Relaxed structures from a DFT study of interstitial H in amorphous In-Ga oxide (In:Ga = 3:1)

They can include metastable forms and reference structures, such as a clean host or a free molecule. Learned potentials proposed many of the starting structures, and made any amorphous part.

A periodic cell (Ga18HIn54O108, charge -1), relaxed in HSE06:
181
Lattice="13.2457 0 0 0 13.2457 0 0 0 13.2457" pbc="T T T"
O 8.227 6.963 0.017
O 5.594 11.868 0.018
O 10.051 4.945 0.07
In 3.646 8.294 0.051
In 13.043 11.333 0.239
O 4.423 3.876 0.324
Ga 7.223 8.478 0.346
O 1.852 11.318 0.265
O 6.45 1.251 0.353
O 3.468 0.172 0.498
In 12.062 4.959 0.624
In 12.929 1.661 0.718
O 11.418 10.023 0.679
O 3.411 6.257 0.934
O 11.847 13.085 0.977
O 6.785 3.814 1.093
In 8.233 5.248 1.141
In 9.785 0.375 1.228
O 9.135 2.369 1.512
O 1.015 5.13 1.513
In 12.204 8.212 1.672
In 5.257 13.177 1.664
In 9.389 10.162 1.79
O 8.581 12.094 1.843
O 0.997 8.442 1.918
O 12.255 3.321 1.994
O 3.961 8.886 1.986
In 2.108 12.492 1.976
Ga 7.331 2.344 2.073
In 4.912 5.032 2.09
O 7.444 9.081 2.053
O 0.762 0.858 2.327
O 11.811 6.226 2.3
In 2.684 2.279 2.484
O 6.669 6.121 2.499
O 0.273 11.342 2.467
In 2.052 6.805 2.593
O 10.352 8.441 2.771
O 6.658 0.879 3.031
O 9.419 4.943 2.978
O 5.62 11.589 2.999
Ga 4.463 10.193 3.102
O 3.52 0.474 3.194
In 10.446 2.973 3.232
Ga 0.223 4.326 3.165
In 12.137 12.737 3.165
O 10.511 0.856 3.314
O 4.325 3.391 3.416
Ga 10.35 6.551 3.427
O 10.728 11.094 3.435
O 3.683 5.973 3.631
O 2.887 11.136 3.553
In 1.103 9.849 3.673
In 7.532 12.185 3.666
O 7.173 3.299 3.784
In 7.037 8.41 3.923
O 1.595 3.195 3.982
O 0.895 5.794 4.11
O 12.629 8.646 4.137
In 7.583 5.264 4.21
O 8.696 7.148 4.333
Ga 11.031 9.519 4.266
O 12.324 3.515 4.443
O 7.9 10.264 4.52
In 5.597 2.222 4.673
O 5.129 9.293 4.651
O 2.126 8.392 4.79
O 12.555 0.316 5.048
In 2.997 4.389 5.081
In 4.009 7.451 5.086
In 3.372 12.7 5.051
O 11.116 6.272 5.186
O 6.096 6.833 5.212
O 9.857 2.886 5.298
In 0.45 2.072 5.437
O 5.265 0.284 5.476
In 0.016 7.024 5.47
O 8.494 12.821 5.543
O 0.805 10.85 5.639
In 10.452 0.833 5.882
O 10.281 9.246 5.896
O 1.974 0.665 6.11
In 11.484 4.238 6.127
O 4.33 3.182 6.247
O 8.149 5.322 6.279
O 2.915 6.054 6.281
In 9.533 7.282 6.27
In 8.757 10.722 6.332
O 6.786 2.41 6.572
O 3.42 11.218 6.606
In 1.97 9.48 6.725
In 0.019 12.41 6.669
In 6.86 0.2 6.765
O 1.593 3.385 6.753
In 5.164 10.053 6.767
O 12.112 2.157 6.923
Ga 6.782 6.455 6.91
O 11.136 12.301 6.938
In 8.65 3.324 7.035
O 12.923 5.494 7.135
O 0.302 8.292 7.05
O 3.903 8.421 7.077
O 6.782 11.184 7.222
O 7.724 7.966 7.366
In 3.001 1.992 7.582
O 9.409 1.463 7.719
Ga 5.789 3.619 7.7
O 5.495 5.506 7.767
O 10.404 4.247 7.881
Ga 0.935 4.461 8.104
In 3.658 6.504 8.135
O 10.378 7.39 8.176
O 9.346 10.374 8.296
In 12.042 8.628 8.36
O 4.04 0.416 8.462
O 0.913 12.515 8.543
Ga 10.669 11.604 8.59
O 7.47 3.879 8.711
In 3.041 11.912 8.655
O 6.837 0.181 8.778
In 11.202 2.302 8.814
O 4.71 2.815 8.918
O 2.381 5.153 9.049
In 11.478 5.668 9.027
O 2.09 9.828 9.047
O 4.71 10.479 8.979
O 12.15 10.546 8.97
In 8.658 8.433 9.266
O 12.836 4.035 9.38
O 1.915 2.356 9.491
In 6.478 11.473 9.536
O 12.707 7.21 9.712
O 10.235 13.001 9.674
In 8.465 0.974 9.832
O 4.33 7.562 9.817
Ga 5.09 1.132 9.921
Ga 3.678 9.269 9.981
Ga 8.332 4.674 10.122
O 7.717 6.593 10.139
O 9.616 2.666 10.206
In 0.566 10.908 10.224
In 0.99 0.644 10.348
O 12.278 1.389 10.331
In 3.459 3.818 10.322
O 7.507 9.84 10.339
O 10.074 5.32 10.506
O 2.276 12.202 10.675
O 5.099 12.665 10.811
O 6.711 1.556 10.948
O 10.063 8.497 10.892
In 5.864 6.725 11.021
O 5.111 4.842 11.224
O 7.809 12.382 11.214
In 0.229 3.442 11.261
Ga 11.152 13.109 11.292
O 4.213 2.097 11.413
In 0.123 7.476 11.608
Ga 8.604 10.755 11.57
O 10.402 11.172 11.602
O 12.849 12.355 11.562
O 13.029 9.591 11.667
O 3.604 9.739 11.737
O 7.954 4.063 11.847
O 2.202 4.082 12.005
In 9.829 6.718 12.002
Ga 11.152 9.503 12.063
O 0.024 5.436 12.233
Ga 6.416 13.179 12.186
O 1.025 1.647 12.295
In 9.844 3.029 12.261
In 6.13 3.105 12.325
O 2.028 7.274 12.309
In 3.627 11.794 12.309
O 10.002 0.859 12.416
O 11.938 3.063 12.662
O 5.693 7.938 12.707
H 4.305 4.554 12.881
O 11.61 7.603 12.886
In 2.943 2.188 13.061
Ga 1.911 5.561 13.101
O 8.514 9.752 13.091
